Relaxed structures from a DFT study of interstitial C near the interface of SiO2 on 4H-SiC(1-100)

They can include metastable forms and reference structures, such as a clean host or a free molecule. Learned potentials proposed many of the starting structures, and made any amorphous part.

A periodic cell (C161H8O138Si224, charge -2), relaxed in HSE06:
531
Lattice="12.3112 10.0772 0 -12.3112 10.0772 0 -0.1149 0.7693 25.09" pbc="T T T"
C -7.695 7.193 0.139
Si -4.668 5.161 0.198
Si 4.535 5.291 0.229
C -4.525 7.071 0.181
H -9.28 10.037 0.176
H 3.047 10.002 0.203
Si -4.701 15.343 0.2
Si 4.537 15.357 0.179
C 1.475 17.26 0.204
Si 1.484 5.289 0.341
C 1.486 7.177 0.285
C 4.586 7.184 0.264
Si -1.596 15.238 0.319
Si 1.471 15.37 0.297
C -1.669 17.126 0.293
Si -1.558 5.139 0.388
C -1.559 7.031 0.403
C 7.643 7.039 0.424
Si -6.138 7.773 1.039
Si 3.026 2.787 1.141
Si 6.172 7.728 1.149
Si -9.266 7.762 1.104
Si -6.221 12.788 1.142
Si 6.101 12.752 1.15
Si 3.028 12.864 1.119
C -3.162 14.631 1.136
C 6.083 14.65 1.054
C -6.247 14.651 1.074
Si -0.093 17.833 1.111
Si -0.021 2.641 1.174
Si -3.129 2.68 1.244
C -3.156 4.532 1.154
C -0.009 4.528 1.201
C 3.025 4.672 1.22
Si 9.107 7.718 1.171
Si -3.093 7.759 1.206
Si -0.026 7.756 1.217
Si 3.054 7.754 1.183
C -9.273 9.629 1.196
C -0.08 9.636 1.22
C 3.038 9.627 1.235
C 6.158 9.641 1.222
C 9.185 9.643 1.213
C -6.144 9.653 1.167
C -3.12 9.652 1.198
Si -0.028 12.739 1.157
Si -3.134 12.8 1.224
C -0.024 14.628 1.159
C 3.033 14.76 1.177
C -0.089 19.713 1.192
C 1.524 2.079 2.043
Si -10.824 10.263 2.038
Si -7.723 10.281 2.022
Si 4.594 10.273 2.048
C -7.764 12.174 2.016
C 1.523 12.173 2.028
C 4.545 12.181 2.013
C -1.569 2.073 2.09
Si 10.708 10.248 2.105
Si -4.65 10.275 2.094
Si -1.592 10.271 2.105
Si 1.496 10.277 2.054
Si 7.661 10.255 2.113
C -4.684 12.167 2.067
C -1.574 12.163 2.075
C 7.632 12.161 2.092
C -6.163 7.115 2.844
Si -6.201 5.215 2.872
Si -3.135 5.207 2.929
Si 6.101 5.237 2.883
Si -3.144 15.315 2.901
Si -0.045 15.286 2.929
Si 3.038 15.332 2.938
C -0.051 17.184 2.903
C 3.045 17.219 2.901
Si -0.031 5.197 2.967
Si 3.038 5.251 2.975
C -3.11 7.105 2.957
C -0.033 7.099 2.974
C 3.033 7.137 2.972
C 6.089 7.126 2.968
C -3.108 17.201 2.982
Si -1.575 2.698 3.843
Si 1.506 2.702 3.823
C -4.673 4.594 3.813
C -1.589 4.588 3.832
C 4.575 4.598 3.827
Si -4.655 7.736 3.809
Si -1.573 7.733 3.845
Si 1.502 7.749 3.849
Si 7.649 7.73 3.832
Si -7.716 7.753 3.768
Si 4.579 7.754 3.841
C -10.82 9.633 3.821
C -7.723 9.639 3.805
C -4.653 9.623 3.849
C 1.49 9.64 3.835
C 4.58 9.647 3.836
Si -7.748 12.79 3.801
Si -4.671 12.796 3.818
Si -1.579 12.794 3.826
Si 1.505 12.793 3.806
Si 4.564 12.789 3.796
Si 7.646 12.781 3.84
C -4.675 14.679 3.806
C -1.592 14.676 3.815
C 1.502 14.683 3.832
C 4.58 14.682 3.802
Si -1.58 17.809 3.833
Si 1.491 17.823 3.794
C 1.502 4.591 3.865
C -1.586 9.623 3.86
C 7.662 9.626 3.877
C 10.733 9.623 3.869
Si -0.038 0.182 4.724
C -0.035 2.08 4.721
Si -9.273 10.259 4.694
Si -6.196 10.268 4.704
Si -3.12 10.265 4.726
Si -0.042 10.269 4.715
Si 3.039 10.269 4.702
Si 6.116 10.264 4.72
Si 9.198 10.256 4.744
C -9.275 12.153 4.707
C -6.207 12.159 4.691
C -3.125 12.16 4.703
C -0.037 12.165 4.702
C 3.034 12.166 4.697
C 6.103 12.161 4.7
C 9.196 12.157 4.73
Si -4.661 5.226 5.589
Si -1.583 5.224 5.603
Si 1.496 5.226 5.629
Si 4.576 5.23 5.594
C -7.72 7.126 5.564
C -4.654 7.118 5.591
C -1.578 7.115 5.618
C 1.497 7.122 5.631
C 4.573 7.125 5.623
C 7.658 7.123 5.621
Si -4.663 15.311 5.581
Si -1.583 15.309 5.585
Si 1.496 15.308 5.603
Si 4.582 15.307 5.576
C -1.567 17.197 5.618
C 1.5 17.201 5.592
Si -0.043 2.705 6.488
Si 3.032 2.704 6.473
C -3.115 4.595 6.49
C -0.054 4.595 6.509
C 3.04 4.594 6.509
Si -6.188 7.747 6.469
Si -3.116 7.744 6.489
Si -0.045 7.745 6.504
Si 3.044 7.745 6.502
Si 6.12 7.746 6.492
C -9.272 9.631 6.479
C -6.19 9.634 6.48
C -3.114 9.631 6.496
C -0.045 9.634 6.487
C 3.036 9.635 6.48
C 6.12 9.636 6.498
C 9.207 9.634 6.52
Si -6.199 12.786 6.453
Si -3.121 12.79 6.464
Si -0.044 12.79 6.468
Si 3.035 12.789 6.46
Si 6.114 12.783 6.461
Si 9.202 12.782 6.496
C -6.201 14.673 6.472
C -3.117 14.678 6.477
C -0.049 14.677 6.491
C 3.045 14.679 6.488
C 6.111 14.672 6.468
Si -3.11 17.822 6.497
Si -0.038 17.82 6.498
Si 3.049 17.82 6.468
C -0.036 19.708 6.504
Si 1.496 10.268 7.347
C -7.733 12.157 7.329
C -4.659 12.16 7.342
C 1.493 12.162 7.345
C 4.574 12.16 7.329
C -1.566 2.089 7.406
C 1.488 2.077 7.365
Si -10.812 10.26 7.376
Si -7.731 10.26 7.352
Si -4.649 10.267 7.364
Si -1.576 10.271 7.37
Si 4.575 10.266 7.354
Si 7.662 10.265 7.379
Si 10.746 10.265 7.403
C -1.585 12.167 7.353
C 7.655 12.159 7.357
C -6.173 7.119 8.244
Si -6.2 15.309 8.235
Si 6.116 15.304 8.233
Si -3.109 5.229 8.265
Si -0.059 5.227 8.285
Si 3.043 5.225 8.287
C -3.108 7.121 8.27
C -0.048 7.12 8.289
C 3.049 7.12 8.286
C 6.129 7.123 8.268
Si -3.114 15.313 8.251
Si -0.056 15.304 8.269
Si 3.048 15.302 8.272
C -3.108 17.204 8.279
C -0.041 17.196 8.287
C 3.057 17.195 8.262
Si 1.479 2.695 9.129
C -4.661 4.597 9.099
Si -7.695 7.727 9.143
Si 1.503 7.747 9.142
Si -4.641 7.75 9.148
C -7.718 9.613 9.122
C -4.632 9.635 9.14
C -1.568 9.635 9.148
C 1.49 9.635 9.113
C 4.576 9.623 9.126
Si -7.727 12.788 9.078
Si -4.662 12.789 9.104
Si -1.595 12.798 9.121
Si 1.485 12.781 9.11
Si 4.58 12.789 9.08
Si 7.658 12.786 9.119
C -4.664 14.677 9.09
C 1.485 14.666 9.137
Si 1.51 17.814 9.148
Si -1.561 2.714 9.191
C -1.59 4.611 9.222
C 1.479 4.587 9.155
C 4.599 4.605 9.177
Si 4.603 7.741 9.159
Si -1.586 7.75 9.178
Si 7.665 7.753 9.16
C -10.813 9.626 9.16
C 7.667 9.639 9.158
C 10.754 9.634 9.187
C -1.595 14.685 9.192
C 4.601 14.675 9.166
Si -1.582 17.82 9.188
C -9.265 12.125 9.914
C -6.209 12.149 9.947
C 3.052 12.144 9.936
C 6.1 12.149 9.95
Si -9.252 10.225 10.006
Si -6.182 10.265 9.985
Si -3.09 10.278 10.032
Si -0.032 10.286 10.006
Si 3.029 10.257 9.971
Si 6.106 10.267 9.997
Si 9.21 10.274 10.049
C -3.129 12.159 9.992
C -0.069 12.175 9.992
C 9.193 12.158 10.018
C -0.017 2.095 10.12
Si -0.023 20.34 10.094
Si -4.661 5.237 10.843
Si -4.669 15.317 10.833
Si 1.476 5.236 10.917
C -7.647 7.098 10.938
C -4.622 7.138 10.935
C 1.511 7.121 10.914
C 7.665 7.14 10.944
Si 1.484 15.284 10.909
C 1.52 17.183 10.922
Si 4.632 5.243 10.986
Si -1.589 5.272 11.025
C -1.578 7.179 10.997
C 4.624 7.155 10.963
Si -1.591 15.309 11.006
Si 4.641 15.272 10.982
C -1.596 17.21 11.001
Si -9.276 12.783 11.608
C 3.027 4.598 11.744
Si 3.029 12.716 11.7
Si 6.081 12.749 11.695
Si -6.247 12.762 11.694
C -3.187 4.572 11.786
Si 3.041 7.74 11.795
Si -6.126 7.801 11.836
Si 0.013 7.79 11.801
Si 6.156 7.818 11.848
C -9.228 9.562 11.787
C -6.153 9.677 11.752
C -3.033 9.704 11.828
C 0.142 9.678 11.842
C 2.868 9.654 11.8
C 6.069 9.688 11.768
C 9.208 9.691 11.838
Si -0.064 12.74 11.8
Si -3.115 12.759 11.761
Si 9.217 12.764 11.785
C -6.109 14.637 11.844
C -3.195 14.638 11.764
C 3.015 14.613 11.752
Si -0.02 17.812 11.814
Si 3.104 17.761 11.769
Si -0.009 2.755 11.936
C -0.048 4.657 11.938
Si -3.12 7.832 11.864
C 6.213 14.622 11.851
C -0.032 14.653 11.91
Si -3.141 17.89 11.872
C -0.011 19.685 11.896
C 1.511 10.359 12.044
C 1.493 11.748 12.257
Si -7.706 10.283 12.637
C -7.793 12.175 12.574
C -4.713 12.204 12.611
C 4.553 12.179 12.636
C 7.615 12.196 12.613
C -1.574 2.082 12.714
C 1.625 2.054 12.663
Si -10.726 10.221 12.691
Si -4.63 10.339 12.652
Si 4.496 10.297 12.668
Si 7.62 10.332 12.661
C -1.594 12.157 12.676
Si -1.461 10.301 12.8
Si 10.764 10.283 12.797
O -3.614 4.946 13.14
O -3.609 15.022 13.117
O 3.225 6.956 13.243
O 3.236 16.979 13.217
O -0.039 7.13 13.299
O -0.032 17.108 13.296
Si 2.983 5.353 13.447
Si 3.005 15.379 13.437
O -5.9 7.512 13.468
O 6.395 7.522 13.472
O -3.32 7.573 13.491
Si -5.15 14.531 13.502
Si 7.161 14.517 13.519
O -3.331 17.649 13.503
Si 0.091 5.536 13.617
Si 0.102 15.51 13.609
H -1.651 2.468 13.74
H -1.59 12.593 13.681
O 7.331 12.903 13.849
O 2.147 2.52 13.943
O -4.987 12.918 13.851
H -7.661 9.837 14.043
H 4.566 9.789 14.047
Si -8.524 12.872 14.113
O 1.564 5.239 14.191
O -10.517 9.735 14.222
O -4.67 9.741 14.168
O 7.607 9.737 14.177
O 1.584 15.205 14.174
O 4.009 4.422 14.301
Si -4.62 8.117 14.33
Si 7.676 8.113 14.341
O -1.415 9.757 14.349
Si 4.114 12.9 14.276
O 4.113 14.55 14.273
O 10.867 9.825 14.369
Si 1.32 11.479 14.427
O 2.012 9.942 14.599
O 2.592 12.489 14.597
O -0.897 5.164 14.835
O -0.89 15.147 14.829
O -5.672 15.214 14.828
O 6.619 15.129 14.873
O -8.024 12.193 15.464
O 4.929 12.418 15.564
Si -10.452 9.021 15.668
O 2.911 17.852 15.729
O 7.731 7.848 15.929
O -4.592 7.861 15.923
Si 1.918 9.021 15.931
Si -1.032 9.389 15.897
Si -1.044 19.491 15.894
O 2.925 7.739 15.958
O 0.358 8.551 16.029
O 0.334 18.628 15.956
O -1.168 3.134 16.421
Si -0.838 4.719 16.391
Si -0.867 14.743 16.401
Si -6.071 15.254 16.394
Si 6.262 15.305 16.439
O -7.051 6.506 16.464
O -1.24 13.173 16.486
O 5.241 6.439 16.558
O -2.257 8.605 16.573
O -2.237 18.697 16.594
Si -8.192 7.576 16.81
O -9.928 10.111 16.757
O -0.823 10.672 16.837
O 11.568 10.718 16.785
Si -7.987 12.937 16.903
Si 4.182 7.569 17.005
Si 4.489 12.993 17.022
O -6.695 13.873 16.963
O 3.115 13.856 17.048
O 3.084 3.872 17.074
O 0.613 4.937 17.105
O -4.598 5.289 17.075
O -7.573 9.079 17.057
O 2.383 10.011 17.141
O 0.61 14.951 17.077
O -4.671 15.286 17.139
O -1.957 5.494 17.23
Si -3.707 8.348 17.234
Si 8.612 8.35 17.241
O 4.803 9.089 17.151
O -2 15.531 17.218
O 5.621 14.097 17.31
Si -0.509 2.062 17.44
Si -0.533 12.096 17.459
O 1.039 12.448 17.607
O 1.052 2.425 17.659
Si -8.611 10.175 17.713
Si 1.666 3.919 17.818
Si 1.681 13.928 17.769
O 7.982 9.674 17.949
Si 3.813 10.165 17.916
O -8.021 11.67 17.913
Si -3.356 5.551 18.029
O -4.398 9.633 17.983
O 4.375 11.687 17.958
Si -3.397 15.594 18.043
O 3.388 17.219 18.191
O -3.561 7.15 18.349
O -3.568 17.203 18.327
O 3.586 7.195 18.452
O -1.153 2.227 18.9
O -1.119 12.237 18.944
O -3.363 4.4 19.17
O -8.971 9.606 19.187
O -3.393 14.443 19.197
O 1.942 14.309 19.317
O 1.958 4.301 19.353
O 3.588 9.684 19.427
Si -8.752 8.03 19.538
Si -4.136 10.187 19.521
Si 8.2 10.206 19.515
O -2.561 9.786 19.635
O 9.799 9.829 19.625
Si 3.74 8.096 19.821
O -4.3 11.828 19.774
O 8.059 11.888 19.755
O -7.231 7.805 20.003
O -0.049 18.448 19.975
O -0.372 8.252 20.315
Si -3.683 13.294 20.348
Si 8.674 13.33 20.322
O 5.178 7.878 20.409
O 7.176 9.377 20.425
Si -0.897 2.218 20.503
O -5.111 9.308 20.527
Si -0.918 12.274 20.546
Si -1.254 19.444 20.53
O 2.358 7.734 20.608
O 2.45 17.642 20.58
Si 1.345 4.394 20.846
Si -1.461 9.39 20.752
Si 1.323 14.452 20.805
O 0.578 15.898 20.879
Si 0.877 17.496 20.941
O 0.293 3.182 20.995
O 0.606 5.832 20.968
O 11.75 10.782 20.963
O 0.277 13.241 21.02
O -2.273 2.825 21.088
Si 0.849 7.435 21.066
Si -6.06 8.078 21.073
O -0.657 10.765 21.082
O -2.308 12.867 21.09
O 6.959 6.457 21.254
O -5.279 6.675 21.293
Si 6.587 8.087 21.43
O -4.505 14.084 21.503
O 7.891 14.246 21.454
O -1.858 18.55 21.666
O -2.451 8.913 21.933
O 2.515 14.265 21.919
O 2.523 4.177 21.962
Si -4.421 5.624 22.193
Si -4.467 15.582 22.205
O -2.968 16.253 22.309
O -2.986 6.402 22.387
O -6.831 8.354 22.465
O 7.971 8.372 22.476
O 0.712 18.003 22.464
O 0.691 7.906 22.595
O 5.558 8.235 22.729
Si -2.886 17.859 22.675
Si -2.843 7.878 23.077
O -9.358 9.026 23.137
O 2.976 8.968 23.218
Si 2.772 4.53 23.522
Si 2.767 14.596 23.484
Si -7.815 8.934 23.592
Si 1.413 18.879 23.61
O -4.941 5.445 23.728
Si 1.445 8.792 23.697
Si 4.524 8.885 23.709
O -11.572 10.296 23.685
O 0.779 10.296 23.727
O -7.305 10.487 23.729
O 4.1 5.441 23.808
O 4.963 10.474 23.799
O -4.94 15.474 23.766
O 4.114 15.502 23.761
O 1.465 5.416 23.932
O -4.241 8.226 23.896
O -1.815 10.931 23.919
O 7.645 10.936 23.907
O 10.479 10.946 23.895
O -4.654 10.971 23.884
O 1.472 15.495 23.891
H -1.61 15.542 24.02
O -2.006 18.239 24.015
H -1.617 5.491 24.07
O -1.603 8.111 24.094
Si -0.349 1.037 24.568
O 2.865 3.271 24.587
Si -0.325 11.104 24.59
Si 6.177 11.147 24.607
Si -6.129 11.202 24.568
Si -3.234 11.286 24.625
Si 9.06 11.251 24.636
O 2.867 13.351 24.562
O -0.102 2.653 24.782
O -0.096 12.722 24.781
O -6.361 12.8 24.762
O 5.973 12.769 24.779
O -3.222 12.899 24.828
O 9.075 12.882 24.841
